Relaxed structures: In0.9375Ga0.0625As/AlSb on In0.875Al0.125As(110)

Each layer is strained to the substrate's lattice, and an alloy is one quasirandom cell.

A superlattice of the two layers (Al32As32Ga2In30Sb32), relaxed in r2SCAN:
128
Lattice="8.5334 0 0 0 12.068 0 0 0 34.8794" pbc="T T T"
As 2.133 4.399 1.037
As 6.4 4.41 1.016
As 2.133 10.456 1.012
In 0.002 5.937 1.069
In 4.264 5.937 1.069
As 6.4 10.452 1.054
In 0 11.986 1.076
In 4.267 11.986 1.076
In 2.133 2.91 3.229
In 6.4 2.906 3.185
As 0 7.426 3.228
As 4.267 7.426 3.228
In 2.133 8.945 3.174
In 6.4 8.946 3.236
As 4.271 1.376 3.26
As 8.529 1.376 3.26
As 6.4 4.415 5.346
As 2.133 10.436 5.343
As 2.133 4.457 5.378
In 4.288 5.967 5.411
In 8.512 5.967 5.411
In 4.287 11.929 5.416
In 8.513 11.929 5.416
As 6.4 10.353 5.487
As 0.002 1.399 7.543
As 4.265 1.399 7.543
In 2.133 2.927 7.517
In 6.4 2.917 7.506
As 4.366 7.521 7.545
As 8.434 7.521 7.545
In 2.133 8.95 7.511
Ga 6.4 8.948 7.537
As 6.4 10.366 9.581
As 2.133 4.445 9.662
As 6.4 4.412 9.667
In 4.285 5.961 9.679
In 8.515 5.961 9.679
As 2.133 10.447 9.668
In 4.287 11.941 9.682
In 8.513 11.941 9.682
In 2.133 2.913 11.818
In 6.4 2.907 11.818
In 2.133 8.947 11.819
In 6.4 8.948 11.818
As 4.276 1.367 11.858
As 8.524 1.367 11.858
As -0.001 7.428 11.858
As 4.267 7.428 11.858
As 2.133 4.442 13.973
As 6.4 4.411 13.971
In 4.284 5.956 14.039
In 8.516 5.956 14.039
As 2.133 10.448 13.971
In 4.286 11.939 14.037
In 8.514 11.939 14.037
As 6.4 10.366 14.056
In 2.133 2.941 16.121
In 6.4 2.932 16.132
In 2.133 8.967 16.129
Ga 6.4 8.963 16.095
As 0.002 1.409 16.177
As 4.264 1.409 16.177
As 4.366 7.532 16.171
As 8.434 7.532 16.171
Al 4.286 0.093 18.232
Al 8.514 0.093 18.232
Al 4.292 6.199 18.232
Al 8.508 6.199 18.232
Sb 6.4 10.571 18.23
Sb 2.133 4.68 18.316
Sb 6.4 4.63 18.358
Sb 2.133 10.656 18.36
Sb 4.271 1.586 20.452
Sb 8.529 1.586 20.452
Al 2.133 3.144 20.489
Al 6.4 3.135 20.539
Sb 4.268 7.629 20.483
Sb 8.532 7.629 20.483
Al 2.133 9.17 20.547
Al 6.4 9.175 20.497
Al 0.002 0.132 22.683
Al 4.264 0.132 22.683
Sb 2.133 4.597 22.715
Sb 6.4 4.609 22.74
Al 0.003 6.149 22.691
Al 4.264 6.149 22.691
Sb 2.133 10.654 22.74
Sb 6.4 10.658 22.703
Sb 0 1.593 24.905
Sb 4.267 1.593 24.905
Al 2.133 3.136 24.934
Al 6.4 3.136 24.945
Sb 0 7.627 24.901
Sb 4.266 7.627 24.901
Al 2.133 9.172 24.941
Al 6.4 9.175 24.916
Al 4.268 0.117 27.113
Al 8.532 0.117 27.113
Sb 2.133 4.611 27.145
Al -0.001 6.156 27.113
Al 4.267 6.156 27.113
Sb 6.4 10.638 27.139
Sb 6.4 4.612 27.151
Sb 2.133 10.643 27.15
Sb -0.001 1.593 29.32
Sb 4.267 1.593 29.32
Sb 0 7.629 29.32
Sb 4.267 7.629 29.32
Al 2.133 3.138 29.364
Al 6.4 3.137 29.364
Al 2.133 9.172 29.364
Al 6.4 9.173 29.365
Al 4.268 0.114 31.521
Al 8.532 0.114 31.521
Al 0 6.152 31.521
Al 4.267 6.152 31.521
Sb 2.133 4.605 31.588
Sb 6.4 4.606 31.582
Sb 2.133 10.638 31.582
Sb 6.4 10.633 31.596
Sb 0 1.599 33.713
Sb 4.267 1.599 33.713
Sb 0 7.633 33.717
Sb 4.267 7.633 33.717
Al 2.133 3.135 33.822
Al 6.4 3.136 33.811
Al 2.133 9.171 33.814
Al 6.4 9.172 33.842
